Relaxed point defects in Ge4Se3S (Pmn21)

Each is one defect in a periodic cell, named by the atoms that it adds and removes. Nearby atoms may have rearranged, and its site needn't be the most stable one. Unless it was free, the lattice is the bulk crystal's, which may come from another functional.

C in place of one S atom (CGe32S7Se24, charge -2), relaxed in r2SCAN:
64
Lattice="0 11.4668 0 -11.241 5.7334 0 0 5.7334 11.4569" pbc="T T T"
Ge -2.906 4.119 0.041
Ge -2.898 9.843 0.046
Ge -8.604 9.951 0.04
Ge -11.125 7.002 0.108
Ge -8.596 15.682 0.117
Ge -5.526 7.013 0.172
Ge -11.133 12.681 0.158
Ge -5.523 12.742 0.188
Se -2.838 4.117 2.606
S -5.369 6.957 2.61
Se -8.394 9.821 2.633
Se -2.821 9.844 2.615
S -5.385 12.687 2.623
Se -8.461 15.547 2.716
Se -11.064 18.422 2.75
Se -11.047 12.643 2.767
Ge -5.497 4.527 2.875
Ge -2.939 7.271 2.914
Ge -5.519 10.255 2.893
Ge -2.945 13.027 2.919
Ge -8.533 7.2 2.97
Ge -8.537 12.94 2.992
Ge -11.143 15.785 3.153
Ge -11.004 10.005 3.29
C -10.762 9.966 5.337
Se -2.944 7.216 5.477
Se -5.486 10.124 5.467
Se -8.475 12.742 5.536
Se -2.881 13.009 5.478
S -11.134 15.674 5.477
Se -5.482 15.877 5.47
Se -8.546 18.523 5.498
Ge -8.76 10.03 5.693
Ge -11.173 11.942 5.693
Ge -8.816 15.78 5.704
Ge -11.123 19.397 5.665
Ge -2.904 9.894 5.758
Ge -2.956 15.646 5.754
Ge -5.568 7.027 5.864
Ge -5.594 12.718 5.867
S -5.474 6.98 8.31
Se -2.939 9.893 8.32
S -5.492 12.702 8.317
Se -2.974 15.633 8.332
Se -8.611 15.731 8.323
Se -8.56 10.003 8.394
Se -11.188 12.754 8.378
Se -11.163 18.693 8.391
Ge -3.033 7.33 8.573
Ge -5.597 10.284 8.6
Ge -8.707 13.149 8.563
Ge -3.054 13.067 8.571
Ge -5.595 16.036 8.607
Ge -8.664 18.92 8.615
Ge -11.172 16.133 8.67
Ge -11.151 10.264 8.866
Se -2.967 7.254 11.177
Se -5.497 10.152 11.209
Se -2.973 12.977 11.17
Se -8.586 13.099 11.166
Se -5.485 15.886 11.207
S -11.034 16.039 11.171
Se -8.59 18.83 11.214
S -11.028 21.777 11.291

C in place of one S atom (CGe32S7Se24), loosely relaxed in r2SCAN:
64
Lattice="0 11.4668 0 -11.241 5.7334 0 0 5.7334 11.4569" pbc="T T T"
Ge -2.981 4.055 0.041
Ge -2.981 9.779 0.044
Ge -8.663 9.938 0.041
Ge -8.647 15.68 -0.001
Ge -5.529 6.916 0.191
Ge -5.524 12.648 0.169
Se -11.131 12.719 2.532
Se -2.906 4.074 2.598
S -5.423 6.877 2.629
Se -11.121 7.007 2.573
Se -8.66 9.836 2.642
Se -2.973 9.79 2.611
S -5.419 12.648 2.613
Ge -8.625 13.046 2.654
Se -8.586 15.575 2.653
Ge -8.596 7.283 2.837
Ge -5.464 4.432 2.891
Ge -3.025 7.212 2.872
Ge -5.532 10.217 2.909
Ge -3.013 12.985 2.861
Ge -11.175 15.987 3.059
Ge -10.968 10.456 3.716
Se -8.696 12.724 5.287
Se -8.457 7.194 5.441
C -10.185 11.309 5.395
Se -2.941 7.105 5.475
Se -5.405 10.022 5.506
Se -2.929 12.877 5.494
Se -5.398 15.746 5.502
S -11.077 16.364 5.491
Ge -8.669 16.084 5.697
Ge -11.152 18.724 5.745
Ge -2.883 9.718 5.804
Ge -2.858 15.488 5.825
Ge -5.502 6.872 5.922
Ge -0.02 7.22 5.897
Ge -8.61 10.163 5.906
Ge -5.465 12.604 5.929
Se -8.544 15.82 8.31
Se -11.115 18.613 8.339
Se -2.918 9.771 8.375
S -5.397 12.599 8.352
Se -2.942 15.513 8.378
S -5.419 18.343 8.37
Se -8.526 10.041 8.48
Se -11.09 12.913 8.465
Ge -3.008 7.212 8.63
Ge -5.527 10.185 8.626
Ge -2.985 12.95 8.636
Ge -8.569 13.193 8.577
Ge -5.553 15.926 8.63
Ge -8.587 18.876 8.566
Ge -11.115 10.321 8.675
Ge -11.147 16.014 8.672
Se -8.534 13.002 11.148
S -11.087 15.956 11.113
Se -8.534 18.732 11.128
S -11.093 21.694 11.12
Se -2.936 7.146 11.218
Se -5.551 10.054 11.223
Se -2.94 12.875 11.229
Se -5.552 15.785 11.226
Ge -11.156 12.647 11.445
Ge -11.17 18.352 11.422

C in place of one S atom (CGe64S15Se48, charge -1, atomic moments summing to 0.5 μB), relaxed in r2SCAN:
128
Lattice="-11.241 0 11.4569 11.241 0 11.4569 -11.241 11.4668 0" pbc="T T T"
Se 0.091 1.356 2.628
Se -2.861 4.194 2.606
S -5.473 6.951 2.555
Se -8.523 9.979 2.672
Ge -5.455 4.482 2.85
Ge -2.98 1.541 2.909
Ge -8.659 7.297 3.009
Ge -11.165 10.251 3.003
Se -3.267 7.326 5.449
Se -2.917 1.589 5.521
Se 2.7 1.624 5.51
Se -5.463 4.438 5.513
Se -5.597 10.227 5.531
S -11.162 10.304 5.483
Se -8.657 7.35 5.572
Ge -11.264 6.841 5.68
Ge 0.101 1.242 5.785
Ge -8.704 4.223 5.766
Ge -2.898 4.189 5.787
Ge -14.176 9.873 5.773
Ge -8.695 9.938 5.798
Ge -5.517 1.292 5.898
Ge -5.741 6.99 5.905
Ge -1.074 7.861 7.153
Se 2.709 4.184 8.34
S -5.46 1.261 8.36
Se 0.056 1.263 8.407
S 5.741 1.34 8.366
Se -8.523 4.187 8.368
Se -2.91 4.254 8.379
Se -11.201 6.977 8.432
S -5.585 6.977 8.4
Se -14.191 9.946 8.363
Se -8.625 9.916 8.384
Se -3.12 10.002 8.458
Ge 2.656 1.529 8.645
Ge -5.544 4.506 8.64
Ge -8.613 7.249 8.623
Ge -14.243 7.253 8.63
Ge -16.76 10.281 8.627
Ge -8.523 1.546 8.669
Ge -2.98 1.557 8.656
Ge -3.206 7.32 8.747
Ge -5.634 10.357 8.679
Ge -11.147 4.402 8.757
Ge -11.184 10.134 8.813
Ge 0.13 4.333 8.9
Se 0.314 6.872 8.941
Se -8.519 1.54 11.24
Se -2.896 1.535 11.243
Se 2.71 1.52 11.245
Se 8.328 1.522 11.228
S -11.068 4.425 11.196
Se 5.704 4.423 11.241
Se -8.477 7.229 11.222
Se -14.112 7.257 11.232
S 0.14 10.188 11.242
Se -5.545 4.417 11.264
Se -2.886 7.279 11.259
Se -16.785 10.168 11.255
S -11.101 10.183 11.262
Se -5.584 10.179 11.302
S 0.151 4.383 11.363
Ge -11.112 6.801 11.373
Se 2.784 7.267 11.391
Ge -11.118 1.159 11.494
Ge -14.163 4.122 11.508
Ge -2.891 4.117 11.548
Ge -8.548 4.172 11.527
Ge -8.574 9.845 11.525
Ge -14.145 9.853 11.522
Ge -2.946 9.892 11.531
Ge 0.098 1.163 11.613
Ge -5.513 1.263 11.637
Ge 2.66 4.132 11.567
Ge 0.077 6.864 11.63
Ge -16.771 6.993 11.571
Ge -19.8 9.875 11.568
Ge 5.712 1.276 11.657
Ge -5.577 6.972 11.65
Se -11.057 6.805 13.959
S -5.459 1.231 14.08
S 5.793 1.246 14.102
Se -8.401 4.232 14.101
Se -2.831 4.179 14.096
Se 2.745 4.2 14.108
S -5.549 6.914 14.088
Se -8.479 9.836 14.083
Se -14.142 9.91 14.077
Se -2.89 9.943 14.109
Se 0.07 1.351 14.179
Ge -11.078 9.335 14.205
Ge -5.67 4.443 14.336
Se 0.03 7.038 14.317
Ge -14.305 7.235 14.306
Ge -2.938 1.525 14.409
Ge 2.608 1.546 14.359
Ge -8.556 1.578 14.417
Ge -8.273 7.104 14.4
Ge -2.885 7.245 14.425
Ge -16.769 10.269 14.354
Ge -5.509 10.272 14.382
Ge 0.043 4.265 14.477
Ge -11.266 5.426 16.236
S -11.076 8.757 16.582
Se -2.793 7.289 16.946
Se -2.917 1.575 16.986
Se 2.684 1.666 16.972
Se -5.701 4.425 16.987
S 0.081 4.389 16.983
Se -8.176 7.13 16.998
Se -5.573 10.187 16.99
C -11.335 7.118 17.053
Ge -3.015 4.135 17.216
Ge -8.72 4.37 17.194
Ge 0.492 0.514 17.265
Ge -5.551 1.349 17.337
Ge -5.61 7.031 17.308
Ge -8.785 9.795 17.255
Ge -14.3 9.892 17.294
Se 0.131 1.198 19.761
Se -2.93 4.214 19.796
S -5.473 6.993 19.823
Se -8.589 9.825 19.831
Ge -3.039 1.535 20.094
Ge -5.535 4.553 20.07
Ge -8.398 7.201 20.25
Ge -11.125 10.14 20.262
